Na4MgTe2Br2 (I4/mmm)

This crystal was built from Na4MgTe2Cl2 (I4/mmm; itself a randomly generated crystal) by replacing Cl by Br.

We optimised the atoms and lattice with plane-wave PBE in VASP, keeping the symmetry. We then ran the hybrid HSE06@PBE (GPAW) on the result. For comparison we relaxed it with the machine-learned potential PET-MAD-S 1.6.

Computing times, on virtual CPUs of a shared Intel Xeon (Granite Rapids) server
Method | k-points | One run
PBE (VASP) | 5×5×5 | not given
r2SCAN (our DFT code) | 5×5×5 | 23 s on 1 CPU
HSE06@PBE (GPAW) | 3×3×3 | not given
PET-MAD-S 1.6 | n/a | under 1 s on 1 CPU
One run is the wall time to compute the 9-atom cell from scratch, at fixed geometry with those k-points, plus any analysis of its bands, orbitals and charges, which differs between methods.

A machine-learned potential finds that this structure, once disturbed, distorts and gains at least 87 meV per atom. The HSE06@PBE k-mesh misses a band edge, which was reached by a step of 0.38 eV along the PBE bands. Spin-orbit coupling is left out of the properties listed below, though the crystal holds Te. The formation energy's elemental references include the Br2 molecule.

{"space_group": "I4/mmm (No. 139)", "abc_angstrom": [5.935, 5.935, 14.338], "angles": [90, 90, 90], "sites": [["Na", "4e", 0, 0, 0.0937], ["Na", "4d", 0, 0.5, 0.25], ["Mg", "2b", 0, 0, 0.5], ["Br", "4e", 0, 0, 0.2866], ["Te", "4c", 0, 0.5, 0]]}

Property | Method and value
Band gap (eV) | PBE gives 0.52, HSE06@PBE gives 1.22
Formation energy (eV/atom) | PBE gives −1.101, PET-MAD-S 1.6 gives −1.333
Volume per atom (Å³) | PBE gives 28.05, PET-MAD-S 1.6 gives 27.14
Bulk modulus (GPa) | PBE gives 23, PET-MAD-S 1.6 gives 27

In PBE the gap is indirect; the valence edge is mainly Te p; the conduction edge is mainly Mg s.

At 0 K, PBE finds no imaginary vibration at the zone centre, though PBE in our DFT code finds a vibration that is very soft or unstable.